Relaxed surfaces of LaYRu2Co2 (P-4m2)

Miller indices refer to the conventional cell with roughly a = 5.2 Å, c = 7.3 Å. A slab's termination, or an adsorbate's site, needn't be the most stable one. Unless it was free, the lattice is the bulk crystal's, which may come from another functional.

A (101) slab (16 Co, 8 La, 16 Ru and 8 Y atoms, net moment 0.4 μB), relaxed in PBEsol with the first 22 atoms held:
48
Lattice="5.1548 0 0 0 9.0621 0 0 0 32.4879" pbc="T T F"
Y 2.577 4.656 12.501
Y 0 0.196 12.551
Co 2.577 0.26 14.11
Co 1.339 2.389 14.075
Co 3.816 2.389 14.075
Ru 0 4.646 14.116
Ru 1.322 7.038 14.156
Ru 3.833 7.038 14.156
La 0 0.21 15.708
La 2.577 4.742 15.709
Ru 0 3.215 16.175
Co 2.577 7.791 16.313
Y 2.577 1.706 16.748
Y 0 6.308 16.797
Co 1.339 8.501 18.321
Co 3.816 8.501 18.321
Ru 0 1.695 18.362
Ru 1.322 4.088 18.403
Ru 3.833 4.088 18.403
Co 2.577 6.371 18.357
La 2.577 1.792 19.956
La 0 6.321 19.955
Co 2.577 4.634 8.227
Y 0 3.074 8.343
Y 2.577 7.664 8.32
Co 2.577 3.096 9.837
Co 1.207 5.417 9.775
Co 3.948 5.417 9.775
Ru 0 7.658 9.792
Ru 1.301 0.896 9.856
Ru 3.854 0.896 9.856
La 0 3.151 11.509
La 2.577 7.702 11.481
Ru 0 6.205 11.948
Co 2.577 1.648 12.032
Ru 0 0.259 20.442
Co 2.577 4.853 20.47
Y 2.577 7.822 21.046
Y 0 3.301 21.05
Co 2.577 3.362 22.564
Co 1.408 5.427 22.555
Co 3.747 5.427 22.555
Ru 1.342 1.095 22.723
Ru 3.813 1.095 22.723
Ru 0 7.919 22.688
La 0 3.217 24.336
Ru 0 6.127 24.291
La 2.577 7.736 24.427

A (101) slab (32 Co, 16 La, 32 Ru and 16 Y atoms, net moment 5.7 μB), relaxed in PBEsol with the first 46 atoms held:
96
Lattice="9.0621 0 0 0 10.3096 0 0 0 32.6258" pbc="T T F"
Y 4.656 2.577 12.501
Y 4.656 7.732 12.501
Y 0.196 0 12.551
Y 0.196 5.155 12.551
Ru 4.646 0 14.116
Co 2.389 1.339 14.075
Co 0.26 2.577 14.11
Co 2.389 3.816 14.075
Ru 4.646 5.155 14.116
Co 2.389 6.494 14.075
Co 0.26 7.732 14.11
Co 2.389 8.971 14.075
Ru 7.038 1.322 14.156
Ru 7.038 3.833 14.156
Ru 7.038 6.477 14.156
Ru 7.038 8.987 14.156
La 0.21 0 15.708
La 4.742 2.577 15.709
La 0.21 5.155 15.708
La 4.742 7.732 15.709
Ru 3.215 0 16.175
Ru 3.215 5.155 16.175
Co 7.791 2.577 16.313
Co 7.791 7.732 16.313
Y 1.706 2.577 16.748
Y 1.706 7.732 16.748
Y 6.308 0 16.797
Y 6.308 5.155 16.797
Co 8.501 1.339 18.321
Co 8.501 3.816 18.321
Co 8.501 6.494 18.321
Co 8.501 8.971 18.321
Ru 1.695 0 18.362
Ru 4.088 1.322 18.403
Co 6.371 2.577 18.357
Ru 4.088 3.833 18.403
Ru 1.695 5.155 18.362
Ru 4.088 6.477 18.403
Co 6.371 7.732 18.357
Ru 4.088 8.987 18.403
La 6.321 0 19.955
La 1.792 2.577 19.956
La 6.321 5.155 19.955
La 1.792 7.732 19.956
Ru 0.264 0 20.421
Ru 0.264 5.155 20.421
Y 7.798 2.577 8.291
Y 7.61 7.732 8.313
Y 3.146 5.275 8.382
Y 3.146 10.19 8.382
Co 4.664 7.732 9.081
Ru 7.759 0.133 9.744
Ru 7.759 5.022 9.744
Co 5.634 5.969 9.732
Co 5.634 9.495 9.732
Ru 1.035 1.328 9.822
Co 5.389 1.434 9.793
Co 5.389 3.72 9.793
Ru 1.035 3.827 9.822
Ru 0.811 6.402 9.827
Ru 0.811 9.063 9.827
Co 3.271 2.577 9.854
Co 2.746 7.732 9.971
La 7.763 2.577 11.482
La 3.184 5.187 11.491
La 7.628 7.732 11.451
La 3.184 10.277 11.491
Ru 6.201 0.035 11.961
Co 1.702 2.577 12.011
Ru 6.201 5.119 11.961
Co 1.589 7.732 12.077
Co 4.847 2.577 20.469
Co 4.84 7.732 20.46
Y 7.809 7.732 21.046
Y 3.298 0.003 21.086
Y 7.813 2.577 21.06
Y 3.298 5.152 21.086
Co 5.435 1.397 22.52
Co 5.435 3.758 22.52
Co 5.412 6.576 22.509
Co 5.412 8.889 22.509
Co 3.398 2.577 22.63
Co 3.321 7.732 22.573
Ru 7.762 0.001 22.711
Ru 1 1.162 22.733
Ru 1 3.993 22.733
Ru 7.762 5.154 22.711
Ru 1.051 6.495 22.709
Ru 1.051 8.97 22.709
Co 1.874 2.577 24.324
La 7.634 2.577 24.431
Ru 5.892 5.199 24.374
La 7.698 7.732 24.392
Ru 5.892 10.265 24.374
La 3.447 5.224 24.49
La 3.447 10.24 24.49

A (001) slab (16 Co, 8 La, 16 Ru and 8 Y atoms, net moment 0.4 μB), relaxed in PBEsol with the first 20 atoms held:
48
Lattice="5.1548 0 0 0 10.3418 0 0 0 30.5241" pbc="T T F"
Y 0 2.585 12.591
Y 0 7.756 12.591
Co 2.577 1.341 13.533
Co 2.577 3.83 13.533
Co 2.577 6.512 13.533
Co 2.577 9.001 13.533
La 0 0 14.404
La 0 5.171 14.404
Co 1.339 2.585 15.262
Co 3.816 2.585 15.262
Co 1.339 7.756 15.262
Co 3.816 7.756 15.262
Y 2.577 0 16.226
Y 2.577 5.171 16.226
Ru 0 1.332 17.138
Ru 0 3.839 17.138
Ru 0 6.503 17.138
Ru 0 9.01 17.138
La 2.577 2.585 18.127
La 2.577 7.756 18.127
Co 1.344 2.585 8.237
Co 3.81 2.585 8.237
Y 2.577 5.176 8.681
Y 2.577 10.337 8.681
Ru 0 1.137 9.652
Ru 0 4.034 9.652
Ru 0 6.535 9.727
Ru 0 8.978 9.727
La 2.577 7.756 10.648
La 2.577 2.585 10.735
Ru 1.34 5.192 11.671
Ru 3.815 5.192 11.671
Ru 1.34 10.321 11.671
Ru 3.815 10.321 11.671
Ru 1.277 0.016 19.193
Ru 3.877 0.016 19.193
Ru 1.277 5.155 19.193
Ru 3.877 5.155 19.193
Y 0 2.585 19.985
Y 0 7.756 19.956
Co 2.577 1.383 20.817
Co 2.577 3.788 20.817
Co 2.577 6.419 20.95
Co 2.577 9.094 20.95
La 0 0.007 22.135
La 0 5.164 22.135
Co 1.25 7.756 22.309
Co 3.905 7.756 22.309

A (110) slab (24 Co, 12 La, 24 Ru and 12 Y atoms), relaxed in PBEsol:
72
Lattice="10.4256 0 0 -0.1989 10.4237 0 0 0 26.592" pbc="T T F"
Y -0.03 2.687 8.06
Y 5.083 7.899 8.06
Ru 8.807 5.074 8.927
Ru 1.387 5.155 8.927
Ru 3.495 10.286 8.927
Ru 6.5 10.367 8.927
Co 1.163 0.107 9.038
Co 9.185 0.112 9.022
La 3.185 2.57 9.015
Co 3.873 5.324 9.022
Co 6.277 5.319 9.038
La 8.299 7.782 9.015
La 7.214 2.572 9.058
La 1.902 7.783 9.058
Co 0.033 1.349 10.58
Ru 5.17 1.328 10.611
Ru -0.035 3.747 10.578
Co 5.096 3.97 10.646
Ru 10.284 6.539 10.611
Co 5.146 6.561 10.58
Ru 5.079 8.959 10.578
Co 10.21 9.182 10.646
Y 2.578 0.022 11.437
Y 2.546 5.186 11.446
Y 7.691 5.234 11.437
Y 7.659 10.398 11.446
Co 1.416 2.602 12.332
Ru 6.452 2.641 12.307
Ru 9.024 2.6 12.299
Ru 3.712 7.812 12.299
Co 6.529 7.814 12.332
Ru 1.14 7.853 12.307
Co 3.747 2.645 12.362
Co 8.86 7.857 12.362
La 0.03 0.041 13.296
La 10.302 5.203 13.297
La 5.143 5.253 13.296
La 4.99 10.415 13.297
Co 2.565 1.492 14.245
Co 2.566 3.818 14.238
Co 7.679 6.704 14.245
Co 7.679 9.03 14.238
Ru 7.837 1.298 14.288
Ru 7.749 3.862 14.299
Ru 2.525 6.51 14.288
Ru 2.436 9.074 14.299
Y 5.15 2.669 15.147
Y 10.263 7.881 15.147
Y -0.011 2.597 15.161
Y 5.102 7.809 15.161
Co 9.209 0.009 15.953
Co 1.385 0.109 16.001
Ru 3.782 0.054 16.016
Ru 1.249 5.205 15.971
Co 3.897 5.221 15.953
Co 6.498 5.321 16.001
Ru 8.895 5.266 16.016
Ru 6.362 10.417 15.971
La 7.763 2.078 17.543
La 2.451 7.29 17.543
Co 0.127 1.205 17.592
La 2.548 3.271 17.577
Co 5.3 4.038 17.558
Co 5.24 6.417 17.592
La 7.662 8.483 17.577
Co -0.012 9.25 17.558
Ru 5.182 1.52 17.661
Ru 10.266 3.701 17.677
Ru 10.295 6.731 17.661
Ru 4.953 8.913 17.677
Y 2.75 0.056 18.53
Y 7.863 5.268 18.53

A (211) slab (24 Co, 12 La, 24 Ru and 12 Y atoms, net moment 1.5 μB), relaxed in PBEsol with the first 26 atoms held:
72
Lattice="9.0621 0 0 3.1611 9.9349 0 0 0 28.8571" pbc="T T F"
Ru 4.627 4.037 12.227
Co 6.062 9.009 12.224
La 9.063 2.675 13.053
La 10.642 7.642 13.054
Ru 6.058 2.276 13.295
Co 6.883 4.766 13.35
Ru 8.346 9.621 13.321
Co 3.933 9.682 13.264
Ru 2.235 4.688 13.378
Co 7.593 7.126 13.367
Y 2.965 1.744 13.618
Y 4.617 6.754 13.592
Ru 7.577 0.407 14.43
Co 9.013 5.379 14.427
La 4.531 4.012 15.257
La 6.113 8.98 15.256
Ru 2.235 5.99 15.524
Co 6.883 6.052 15.467
Ru 3.107 8.581 15.498
Co 0.772 1.136 15.553
Ru 5.185 1.058 15.581
Co 1.481 3.496 15.57
Y 7.567 3.124 15.796
Y 9.076 8.049 15.821
Co 2.901 1.749 16.63
Ru 4.627 6.711 16.633
La 8.731 0.234 8.22
Ru 4.489 1.314 8.215
La 10.308 5.109 8.242
Ru 9.29 9.476 8.944
Ru 2.211 1.951 9.031
Ru 8.496 6.623 8.984
Y 6.261 8.946 9.043
Co 6.784 2.058 9.145
Y 4.631 4.061 9.113
Co 7.615 4.255 9.199
Co 3.824 7.196 9.163
Ru 10.725 7.685 9.941
Co 9.047 2.635 9.966
La 4.474 1.313 10.926
La 6.105 6.333 10.864
Co 1.443 0.774 11.017
Ru 2.256 3.418 10.997
Ru 3.042 5.833 11.035
Co 3.956 8.511 11.064
Co 6.826 3.41 11.174
Ru 8.327 8.303 11.164
Y 7.568 0.438 11.378
Y 9.112 5.358 11.422
La 7.488 0.413 17.431
La 9.051 5.321 17.389
Co 0.831 2.37 17.621
Ru 2.354 7.354 17.717
Ru 6.014 5.043 17.847
Co 6.868 7.336 17.813
Co 7.579 9.901 17.844
Ru 5.06 2.291 17.862
Y 2.983 4.397 17.946
Y 4.701 9.419 17.977
Co 9.069 8.032 18.889
Ru 7.534 3.124 18.962
Co 9.814 3.797 19.636
Ru 9.026 1.236 19.688
Co 10.517 6.136 19.709
Co 7.059 8.658 19.658
Ru 5.074 3.774 19.808
Ru 11.293 8.709 19.764
La 4.303 6.824 20.179
Y 6.021 0.851 20.272
La 2.554 1.757 20.337
Y 7.781 5.702 20.273
Co 2.877 4.438 20.55

A (103) slab (24 Co, 12 La, 24 Ru and 12 Y atoms, net moment 0.5 μB), relaxed in PBEsol with the first 24 atoms held:
72
Lattice="5.1548 0 0 0 17.2054 0 0 0 28.2889" pbc="T T F"
Y 2.577 0.787 12.293
Y 0 9.428 12.371
Ru 0 2.383 12.54
Co 1.339 15.245 12.543
Co 3.816 15.245 12.543
Ru 1.322 6.704 12.672
Ru 3.833 6.704 12.672
Co 2.577 10.957 12.683
La 2.577 3.941 12.889
La 0 12.543 12.887
Ru 0 17.187 13.692
Co 2.577 8.713 13.759
Y 2.577 13.331 14.53
Y 0 4.765 14.608
Co 1.339 10.583 14.779
Co 3.816 10.583 14.779
Ru 0 14.926 14.777
Ru 1.322 2.042 14.909
Ru 3.833 2.042 14.909
Co 2.577 6.295 14.919
La 0 7.881 15.124
La 2.577 16.484 15.126
Ru 0 12.525 15.929
Co 2.577 4.051 15.996
Y 2.577 10.112 7.796
Y 0 1.428 7.86
La 2.577 13.648 7.851
La 0 5.019 7.985
Ru 0 11.766 8.216
Co 2.577 2.943 8.421
Co 1.369 7.471 8.408
Co 3.786 7.471 8.408
Ru 1.265 16.022 8.358
Ru 3.89 16.022 8.358
Ru 0 9.425 9.117
Co 2.577 0.79 9.228
Y 2.577 5.411 10.09
Y 0 14.039 10.138
Co 1.223 2.738 10.211
Co 3.932 2.738 10.211
Ru 1.37 11.428 10.336
Ru 3.785 11.428 10.336
Ru 0 6.968 10.37
Co 2.577 15.533 10.498
La 2.577 8.658 10.702
La 0 17.178 10.704
Ru 0 4.635 11.334
Co 2.577 13.361 11.464
Y 0 0.098 16.83
Y 2.577 8.604 16.84
Ru 0 10.252 16.974
Co 2.577 1.669 17.107
Co 1.415 5.933 17.105
Co 3.74 5.933 17.105
Ru 1.251 14.62 17.235
Ru 3.904 14.62 17.235
La 0 3.281 17.278
La 2.577 11.808 17.281
Ru 0 7.684 18.306
Co 2.577 16.524 18.282
Co 1.344 1.233 19.078
Co 3.811 1.233 19.078
Y 2.577 3.914 19.128
Y 0 12.551 19.142
Co 2.577 14.086 19.197
Ru 0 5.457 19.254
Ru 1.248 9.807 19.278
Ru 3.907 9.807 19.278
La 0 16.075 19.9
Ru 0 3.064 20.007
Co 2.577 11.819 19.966
La 2.577 7.357 20.054
